Relaxed structures from a DFT study of these cases:
- interstitial S in IrAl (Pm-3m)
- a neutral Al vacancy in IrAl (Pm-3m)
- S trapped at a vacancy of Al in IrAl (Pm-3m)
- a neutral Ir vacancy in IrAl (Pm-3m)
- S trapped at a vacancy of Ir in IrAl (Pm-3m)
- S migration by the interstitial mechanism in IrAl (Pm-3m)

They can include metastable forms, forms that only their symmetry keeps from distorting, and reference structures, such as a clean host or a free molecule. Many lattices were held, and may come from another functional. Learned potentials proposed many of the starting structures, and made any amorphous part.

A supercell (54 Al, 54 Ir and 1 S atoms), relaxed in r2SCAN:
109
Lattice="8.9813 0 8.9813 0 8.9813 8.9813 -8.9813 0 8.9813" pbc="T T T"
Al -1.513 1.496 4.517
Al 1.506 1.487 4.561
Ir 0.002 0.001 5.992
Ir 2.992 0.001 5.989
Ir 5.971 0.002 5.98
Ir -3.004 2.99 6.009
Ir -0.005 2.998 6.017
Ir 2.992 2.991 5.992
Ir 0.003 5.997 6.009
Al -4.5 1.472 7.546
Al -1.493 1.495 7.503
Al 1.496 1.497 7.494
Al 4.474 1.494 7.484
Al -1.503 4.496 7.501
Al 1.499 4.487 7.503
Ir 0.038 0.007 8.981
Ir 2.975 0.018 8.982
Ir 5.903 0.004 8.981
Ir 8.754 0.034 8.981
S -7.102 1.121 8.982
Ir -2.994 3 8.982
Ir -0.003 2.996 8.982
Ir 2.986 2.955 8.982
Ir 5.958 2.983 8.982
Ir 3.035 5.843 8.981
Ir -0.006 5.988 8.981
Al -4.5 1.472 10.417
Al 1.521 7.494 10.417
Al -1.493 1.495 10.46
Al 1.496 1.497 10.469
Al 4.474 1.494 10.479
Al 7.44 1.522 10.499
Al -4.493 4.517 10.465
Al -1.503 4.496 10.462
Al 1.499 4.487 10.46
Al 4.496 4.458 10.482
Al -1.523 7.487 10.465
Al -7.59 1.599 10.939
Ir -0.005 2.998 11.946
Ir 0.002 0.001 11.971
Ir 2.992 0.001 11.975
Ir 5.971 0.002 11.983
Ir -5.965 3.033 12
Ir -3.004 2.99 11.954
Ir 2.992 2.991 11.971
Ir 5.973 2.991 11.995
Ir -3.002 5.996 11.959
Ir 0.003 5.997 11.954
Ir 2.997 5.967 11.98
Ir 6.021 5.954 12.007
Ir 3.038 8.937 11.977
Ir -0.041 8.958 12.001
Ir 8.916 3.059 12.061
Al -1.513 1.496 13.446
Al 1.506 1.487 13.402
Al -1.513 4.506 13.405
Al 1.497 4.506 13.446
Al -4.497 1.492 13.458
Al 4.484 1.492 13.486
Al -7.484 4.506 13.498
Al -4.487 4.498 13.472
Al 4.495 4.498 13.473
Al 7.468 4.506 13.539
Al -4.484 7.477 13.462
Al -1.505 7.48 13.472
Al 1.501 7.49 13.458
Al 4.497 7.478 13.483
Ir -3.008 2.991 14.95
Ir 3.016 3.033 14.944
Ir -0.065 3.058 14.884
Ir -2.96 5.954 14.937
Ir 0.002 6.002 14.95
Ir -5.984 5.967 14.964
Ir 2.991 6.003 14.961
Ir 5.979 5.996 14.985
Ir -5.944 8.937 14.968
Ir -2.974 8.977 14.964
Al 1.391 1.599 16.005
Al -1.541 1.522 16.445
Al 1.471 4.534 16.446
Al -4.369 7.362 16.364
Al -4.485 4.458 16.462
Al -1.499 4.493 16.464
Al 4.488 4.517 16.479
Al -7.46 7.494 16.528
Al -1.465 7.478 16.462
Al 1.5 7.5 16.465
Al 4.473 7.501 16.47
Al 7.459 7.487 16.48
Ir -0.081 3.073 17.963
Ir 2.962 3.223 17.963
Ir -2.954 5.946 17.963
Ir 0.01 6.016 17.963
Ir 5.973 6.002 17.963
Ir 2.99 6.072 17.963
Ir -5.591 8.583 17.963
Ir -2.85 8.94 17.963
Al -1.5 4.493 19.462
Al 1.471 4.534 19.48
Al -1.465 7.478 19.463
Al 1.5 7.5 19.46
Al 4.473 7.501 19.456
Al -4.369 7.362 19.562
Ir 0.002 6.002 20.976
Ir 2.991 6.003 20.964
Ir -2.974 8.977 20.961
Al -1.505 7.48 22.454
Al 1.501 7.49 22.467
Ir -0.04 8.958 23.925

A supercell (53 Al, 54 Ir and 1 S atoms), relaxed in r2SCAN:
108
Lattice="8.9813 0 8.9813 0 8.9813 8.9813 -8.9813 0 8.9813" pbc="T T T"
Ir 0.04 0.043 2.755
Ir -2.98 0.004 2.986
S 0.966 1.248 4.491
Al -1.539 1.48 4.491
Ir -2.98 0.004 5.997
Ir -2.993 2.991 5.989
Ir 0.006 5.975 5.98
Ir 0.005 2.991 6.053
Ir 0.041 0.044 6.228
Al -4.483 1.498 7.479
Al -1.518 1.506 7.547
Al 4.489 1.501 7.483
Al -1.492 4.484 7.484
Al 1.506 4.491 7.491
Al 1.555 1.525 7.557
Ir -2.995 3.002 8.993
Ir 0.003 2.999 9.021
Ir 3.006 3.004 9.013
Ir 0.002 5.979 8.966
Al -7.427 1.525 10.408
Al 7.464 1.506 10.417
Al -1.496 7.481 10.448
Al 1.509 7.469 10.428
Al -4.492 1.501 10.481
Al -1.497 1.497 10.503
Al 1.499 1.496 10.503
Al 4.498 1.498 10.485
Al -4.491 4.488 10.498
Al -1.495 4.5 10.49
Al 1.5 4.498 10.487
Al 4.496 4.497 10.488
Ir -5.966 3.018 11.941
Ir -2.996 0.004 11.987
Ir 3.002 0.003 11.987
Ir -2.983 2.995 11.985
Ir 0.006 2.998 11.987
Ir 2.998 2.996 11.984
Ir 5.989 2.991 11.975
Ir -5.981 6 11.983
Ir -2.98 5.999 11.981
Ir 0.008 6.004 11.972
Ir 2.992 5.983 11.978
Ir 5.989 5.986 11.982
Al -4.563 1.495 13.473
Al -1.5 1.498 13.473
Al 1.5 1.498 13.473
Al 4.495 1.492 13.473
Al -7.464 4.451 13.473
Al -4.492 4.486 13.473
Al -1.484 4.507 13.473
Al 1.493 4.502 13.473
Al 4.492 4.492 13.473
Al 7.503 4.468 13.473
Al -4.473 7.495 13.473
Al -1.434 7.545 13.473
Al 1.49 7.514 13.473
Al 4.466 7.504 13.473
Ir -2.996 0.004 14.959
Ir 3.002 0.003 14.959
Ir -5.966 3.018 15.005
Ir -2.983 2.995 14.96
Ir 0.006 2.998 14.959
Ir 2.998 2.996 14.961
Ir -5.981 6 14.963
Ir -2.98 5.999 14.965
Ir 0.008 6.004 14.973
Ir 2.992 5.982 14.968
Ir 5.989 5.986 14.964
Ir 3.005 8.959 15.032
Al -1.498 1.497 16.442
Al 1.499 1.496 16.442
Al -4.491 4.488 16.448
Al -7.481 7.481 16.444
Al 7.482 7.479 16.443
Al -1.495 4.5 16.456
Al 1.5 4.498 16.458
Al 4.496 4.497 16.457
Al -4.48 7.482 16.459
Al -1.495 7.482 16.497
Al 1.509 7.469 16.517
Al 4.483 7.491 16.458
Ir 0.003 2.999 17.925
Ir 3.006 3.004 17.932
Ir -5.977 8.98 17.922
Ir 5.981 8.979 17.944
Ir -2.995 3.002 17.953
Ir -5.977 5.986 17.955
Ir -2.994 5.987 17.968
Ir 0.002 5.979 17.979
Ir 3.005 5.986 17.971
Ir 5.988 5.986 17.959
Ir -3.001 8.979 17.983
Ir 3.004 8.98 18.005
Ir -0.006 8.971 18.057
Al -1.492 4.484 19.461
Al 1.506 4.491 19.454
Al -4.499 7.491 19.469
Al -1.499 7.479 19.483
Al 1.5 7.481 19.483
Al 4.501 7.482 19.468
Ir 0.005 2.991 20.893
Ir -5.976 8.96 20.895
Ir 0.007 5.975 20.966
Ir 0.003 8.979 20.983
Al -1.496 7.481 22.454
Al 1.5 7.48 22.454
Ir 0.003 8.979 23.925
Ir -0.006 8.971 26.851

A supercell (54 Al, 53 Ir and 1 S atoms), relaxed in r2SCAN:
108
Lattice="8.9813 0 8.9813 0 8.9813 8.9813 -8.9813 0 8.9813" pbc="T T T"
Ir -2.992 0.001 2.996
Ir 2.994 0.001 3.002
Ir -0.037 0.002 3.083
Al -1.495 1.496 4.501
Al 1.489 1.487 4.5
Ir -2.992 0.001 5.988
Ir 0.006 0 6.037
Ir 2.999 0 5.995
Ir -2.994 2.992 5.989
Ir 0.001 2.992 5.989
Ir 2.994 2.993 5.99
Al -4.489 1.504 7.478
Al -1.495 1.491 7.491
Al 1.497 1.489 7.492
Al 4.501 1.492 7.49
Al -1.495 4.478 7.486
Al 1.487 4.479 7.496
Ir -5.873 0.002 8.981
Ir -2.982 0 8.982
Ir -0.008 0 8.982
Ir 2.986 0 8.982
Ir 5.983 0.001 8.982
Ir 0.006 2.939 8.982
Ir -2.995 2.994 8.982
Ir 3 2.985 8.982
Ir -0.042 5.89 8.981
Ir -2.995 5.985 8.981
Ir 2.994 5.978 8.981
Al 7.544 1.449 10.424
Al -1.438 7.533 10.425
Al -4.489 1.504 10.485
Al -1.495 1.491 10.472
Al 1.497 1.489 10.471
Al 4.501 1.492 10.473
Al -7.499 1.551 10.524
Al -4.487 4.499 10.475
Al -1.495 4.478 10.477
Al 1.486 4.479 10.467
Al 4.495 4.483 10.475
Al 1.485 7.43 10.526
Ir 0.005 0 11.927
Ir -2.992 0.001 11.976
Ir 2.998 0 11.968
Ir -5.984 3.005 11.986
Ir -2.994 2.992 11.974
Ir 0.001 2.992 11.974
Ir 2.994 2.993 11.973
Ir 5.993 2.99 11.971
Ir 8.973 3.002 11.984
Ir -2.989 5.993 11.971
Ir -0.008 5.981 11.983
Ir 2.998 5.977 11.986
Al -4.487 1.493 13.48
Al -1.495 1.496 13.462
Al 1.489 1.487 13.463
Al 4.494 1.493 13.464
Al -7.494 4.491 13.472
Al -4.477 4.491 13.472
Al -1.498 4.491 13.472
Al 1.487 4.491 13.472
Al 4.504 4.491 13.472
Al 7.483 4.491 13.472
Al -4.487 7.49 13.465
Al -1.495 7.486 13.482
Al 1.489 7.496 13.482
Al 4.495 7.49 13.48
Ir -0.036 0.002 14.88
Ir -2.992 0.001 14.967
Ir 2.993 0.001 14.961
Ir -2.989 2.99 14.973
Ir -0.008 3.002 14.96
Ir 2.998 3.005 14.958
Ir -5.983 5.977 14.958
Ir -2.994 5.991 14.97
Ir 0.001 5.991 14.97
Ir 2.994 5.99 14.971
Ir 5.993 5.993 14.974
Ir 8.973 5.981 14.961
Al 1.482 1.55 16.421
Al -7.497 7.431 16.419
Al -1.437 1.449 16.52
Al -4.487 4.483 16.469
Al -1.495 4.505 16.468
Al 1.487 4.503 16.477
Al 4.495 4.499 16.469
Al -4.49 7.479 16.459
Al -1.495 7.491 16.472
Al 1.497 7.494 16.474
Al 4.501 7.491 16.471
Al 7.543 7.533 16.52
Ir -2.995 2.997 17.963
Ir 2.994 3.004 17.963
Ir -0.04 3.091 17.962
Ir -2.995 5.989 17.963
Ir 0.006 6.042 17.963
Ir 2.999 5.997 17.963
S -8.288 8.975 17.966
Al 1.487 4.503 19.449
Al -1.495 4.505 19.458
Al -4.49 7.479 19.466
Al -1.495 7.491 19.453
Al 1.497 7.494 19.452
Al 4.501 7.491 19.454
Ir -2.994 5.991 20.955
Ir 0.001 5.991 20.956
Ir 2.994 5.99 20.955
Al -1.495 7.486 22.444
Al 1.489 7.496 22.444
